Relaxed surfaces of FeMoBi2O7 (Cc)

Miller indices refer to the conventional cell with roughly a = 12.7 Å, b = 7.7 Å, c = 7.3 Å, beta = 125.4°. A slab's termination, or an adsorbate's site, needn't be the most stable one. Unless it was free, the lattice is the bulk crystal's, which may come from another functional.

A (110) slab (8 Bi, 4 Fe, 4 Mo and 28 O atoms, net moment 0.7 μB), relaxed in r2SCAN+rVV10 with the first 18 atoms held:
44
Lattice="7.2883 0 0 3.608 6.5061 0 0 0 25.7603" pbc="T T F"
O 7.169 2.032 10.967
O 2.167 3.853 11.258
Fe 1.738 1.882 11.733
O 4.883 3.637 11.711
Fe 5.382 1.822 11.814
Bi 7.287 5.527 11.77
Mo 3.692 4.997 11.919
O 4.882 6.334 11.858
O 3.525 1.136 12.187
O 9.344 6.264 12.265
O 8.527 2.329 13.495
O 5.811 1.962 13.837
O 3.589 4.875 13.852
O 7.233 4.743 14.032
Bi 9.296 6.421 14.606
Mo 7.336 2.936 14.73
Bi 3.642 2.954 15.28
Bi 5.652 5.927 15.28
O 5.089 0.185 7.41
O 3.605 2.532 7.644
O 5.944 6.415 7.617
O 7.325 3.174 8.187
Mo 3.819 0.892 8.334
Bi 5.689 4.513 8.55
Bi 9.322 3.795 8.967
Bi 7.228 1.064 9.054
O 2.079 1.698 9.65
O 7.264 5.551 9.594
O 4.937 1.357 9.783
O 3.687 5.393 9.96
O 5.668 3.684 15.755
O 7.268 0.972 15.913
O 8.58 3.362 15.974
O 3.737 0.793 16.062
O 3.536 3.916 17.246
O 5.935 5.643 17.418
Fe 5.487 3.727 17.78
Fe 8.978 4.07 17.825
Mo 3.701 0.487 18.023
Bi 7.204 1.064 18.14
O 5.211 1.776 18.112
O 7.347 3.152 18.328
O 8.58 5.759 18.597
O 2.565 1.359 18.986

A (010) slab (12 Bi, 6 Fe, 6 Mo and 42 O atoms), relaxed in r2SCAN+rVV10 with the first 28 atoms held:
66
Lattice="7.2883 0 0 -0.0722 10.4933 0 0 0 26.2232" pbc="T T F"
O 0.054 9.53 11.014
Fe 5.418 2.692 11.137
O -0.019 6.359 11.076
Fe 1.774 2.692 11.239
O 3.625 6.359 11.3
O 3.698 9.53 11.362
Bi 2.044 8.052 11.606
O 7.205 2.36 11.945
O 4.919 4.095 12.294
O 4.954 1.11 12.453
O 2.128 1.294 12.823
O 2.203 4.001 12.787
Bi 0.071 0.407 12.859
Mo 3.728 5.315 12.931
Mo 3.764 0.068 13.292
Bi 0.034 5.654 13.364
O 2.092 6.541 13.4
O 2.167 9.247 13.436
O 4.918 6.356 13.77
O 4.883 9.342 13.929
O 7.169 7.607 14.278
Bi 2.08 2.805 14.618
O 3.661 1.113 14.923
O 3.734 4.284 14.861
Fe 1.738 7.939 14.985
O 0.017 1.113 15.147
Fe 5.382 7.939 15.086
O 0.09 4.284 15.209
O 0.021 1.306 7.49
O 0.016 4.289 7.722
Bi 5.841 2.775 7.841
O 1.623 9.879 8.229
Fe 1.899 8.117 8.374
O 1.208 6.418 8.475
O 6.14 9.297 8.766
Mo 0.074 0.177 8.993
O 5.815 6.47 8.971
O 3.56 7.774 9.072
Bi 3.861 5.676 9.222
Mo 0.094 5.262 9.329
Bi 3.466 0.432 9.617
O 5.894 1.407 9.607
O 5.785 4.051 9.712
O 1.442 1.101 10.073
O 1.303 4.232 10.175
O 3.563 2.407 10.515
Bi 5.729 8.08 10.577
Bi 5.766 2.833 15.646
O 3.527 7.654 15.709
O 1.267 9.479 16.049
O 1.406 6.347 16.15
O 5.749 9.297 16.512
Bi 3.43 5.679 16.606
O 5.858 6.653 16.616
Mo 0.13 0.015 16.895
Bi 3.897 0.429 17.001
O 3.596 2.527 17.152
Mo 0.038 5.423 17.231
O 5.851 1.223 17.252
O 6.175 4.05 17.457
O 1.244 1.171 17.749
Fe 1.935 2.87 17.85
O 1.659 4.631 17.994
Bi 5.804 8.021 18.383
O -0.021 9.536 18.501
O -0.015 6.552 18.733

A (110) slab (8 Bi, 4 Fe, 4 Mo and 28 O atoms), relaxed in r2SCAN+rVV10 with the first 18 atoms held:
44
Lattice="7.2883 0 0 3.608 6.5061 0 0 0 25.8412" pbc="T T F"
Bi 9.296 6.421 10.93
Mo 7.336 2.936 11.053
Bi 3.642 2.954 11.603
Bi 5.652 5.927 11.603
O 7.342 0.963 12
O 5.7 3.648 12.157
O 3.698 0.757 12.281
O 8.526 3.28 12.346
O 3.489 3.988 13.495
O 5.775 5.809 13.786
O 8.491 5.593 14.239
Bi 7.287 0.977 14.299
Fe 5.346 3.838 14.261
Fe 8.99 3.778 14.343
Mo 3.692 0.447 14.447
O 4.882 1.784 14.386
O 7.133 3.092 14.716
O 2.056 1.714 14.794
O 7.139 2.07 7.546
O 4.521 6.029 7.51
O 2.126 3.832 7.556
Fe 1.59 1.937 8.039
Bi 7.301 5.355 7.986
O 3.324 0.952 8.132
Fe 5.472 1.744 8.194
O 4.724 3.445 8.152
Mo 3.552 4.805 8.277
O 9.201 6.209 8.634
O 1.308 2.233 9.882
O 7.134 4.691 10.115
O 5.796 1.926 10.2
O 3.659 4.991 10.201
O 4.78 4.381 16.058
O 3.811 0.359 16.387
O 9.204 3.87 16.356
O 7.006 0.171 16.581
Bi 2.021 1.799 17.172
Bi 7.447 4.61 17.383
Mo 3.729 4.813 17.48
Bi 5.629 1.139 17.894
O 7.346 2.554 18.096
O 3.639 3.004 18.083
O 9.232 5.422 18.415
O 4.896 5.442 18.576
